Relaxed surfaces of Cd4SiAs4 (P-421c)

Miller indices refer to the conventional cell with roughly a = 7.8 Å, c = 6.8 Å. A slab's termination, or an adsorbate's site, needn't be the most stable one. Unless it was free, the lattice is the bulk crystal's, which may come from another functional.

A (110) slab (16 As, 16 Cd and 4 Si atoms), relaxed in r2SCAN+rVV10:
36
Lattice="6.6076 0 0 0 11.081 0 0 0 23.5926" pbc="T T F"
As 1.323 6.378 7.084
As 4.627 10.244 7.084
Cd 5.925 1.425 7.63
Cd 2.621 4.115 7.63
As 1.933 1.55 7.986
As 5.236 3.99 7.986
Cd 3.373 7.758 8.009
Cd 0.069 8.863 8.009
Si 0.1 5.544 8.952
Si 3.404 11.077 8.952
As 5.317 7.242 9.938
As 2.014 9.38 9.938
Cd 0.842 1.75 10.406
Cd 4.146 3.79 10.406
As 4.79 0.966 10.644
As 1.486 4.574 10.644
Cd 2.852 6.828 11.052
Cd 6.156 9.793 11.052
Cd 6.156 6.828 12.541
Cd 2.852 9.793 12.541
As 1.486 0.966 12.949
As 4.79 4.574 12.949
Cd 4.146 1.75 13.187
Cd 0.842 3.79 13.187
As 2.014 7.242 13.654
As 5.317 9.38 13.654
Si 3.404 5.544 14.641
Si 0.1 11.077 14.641
As 5.236 1.55 15.607
As 1.933 3.99 15.607
Cd 0.069 7.758 15.584
Cd 3.373 8.863 15.584
Cd 2.621 1.425 15.963
Cd 5.925 4.115 15.963
As 4.627 6.378 16.508
As 1.323 10.244 16.508

A (100) slab (16 As, 16 Cd and 4 Si atoms), relaxed in r2SCAN+rVV10 with the first 14 atoms held:
36
Lattice="6.6076 0 0 0 7.8354 0 0 0 29.8692" pbc="T T F"
As 1.917 2.05 12.505
Cd 5.996 6.168 12.63
Si 3.304 3.918 12.976
Cd 5.996 1.667 13.322
As 1.917 5.786 13.446
Cd 2.692 0.346 14.643
As 4.691 3.447 14.844
As 5.22 7.365 15.025
Cd 0.611 4.264 15.226
As 1.387 1.868 16.423
Cd 3.915 5.585 16.547
Si 0 0 16.893
Cd 3.915 2.25 17.24
As 1.387 5.967 17.364
As 5.569 6.978 6.873
Cd 6.464 4.717 7.916
Cd 3.337 6.727 7.979
As 1.031 2.311 8.148
Si 6.503 0.257 8.77
As 1.357 6.423 9.514
Cd 3.042 2.271 9.908
Cd 0.128 3.157 10.631
As 5.141 0.791 10.684
As 4.533 4.584 11.073
Cd 3.08 7.092 11.339
Cd 0.224 3.174 18.53
As 5.378 0.666 18.796
As 4.771 4.709 19.185
Cd 3.176 7.075 19.238
Cd 0.262 6.189 19.961
As 1.946 2.505 20.356
Si 3.408 4.174 21.099
As 2.273 6.229 21.721
Cd 6.575 2.809 21.891
Cd 3.447 0.799 21.953
As 4.342 3.06 22.996

A (210) slab (24 As, 24 Cd and 6 Si atoms), relaxed in r2SCAN+rVV10 with the first 24 atoms held:
54
Lattice="6.6076 0 0 0 17.5205 0 0 0 27.1892" pbc="T T F"
Cd 5.996 10.618 11.259
Cd 3.915 1.336 11.52
As 1.387 2.044 12.08
As 1.917 10.642 12.161
Cd 2.692 13.32 12.16
As 5.22 4.76 12.284
Si 3.304 8.76 12.575
As 5.22 12.76 12.867
Cd 2.692 4.201 12.991
As 1.917 6.879 12.99
As 1.387 15.477 13.071
Cd 3.915 16.184 13.631
Cd 5.996 6.902 13.891
Cd 0.611 0.436 14.222
As 4.691 1.338 14.198
Si 0 14.016 14.327
Cd 0.611 10.076 14.433
As 4.691 9.175 14.457
Cd 5.996 3.61 14.763
Cd 3.915 11.849 15.024
As 1.387 12.556 15.584
As 1.917 3.633 15.665
Cd 2.692 6.312 15.664
As 5.22 15.273 15.788
As 4.497 15.712 7.075
Cd 0.042 14.675 7.96
Cd 5.62 0.275 8.161
As 1.72 0.025 8.533
Cd 2.426 2.53 9.002
Si 3.214 15.781 9.049
As 1.232 4.923 9.284
As 2.037 13.693 9.286
As 5.064 2.528 9.362
Cd 3.333 5.926 10.531
As 4.541 8.528 10.536
Si 0.011 3.524 10.791
Cd 0.029 6.933 10.873
Cd 6.538 14.251 10.943
Cd 0.544 17.215 10.89
As 4.585 16.19 11.008
Si 3.333 1.717 16.114
Cd 2.603 14.849 16.207
As 5.225 5.692 16.451
As 1.879 17.433 16.517
As 1.37 8.417 16.556
Cd 3.914 8.925 17.027
Cd 5.942 0.011 17.078
Cd 6.599 3.569 17.813
Si 6.602 7.073 17.907
Cd 3.176 4.39 18.026
As 4.532 1.932 18.186
As 5.288 8.531 19.208
As 1.109 5.57 19.452
Cd 3.266 7.009 19.48
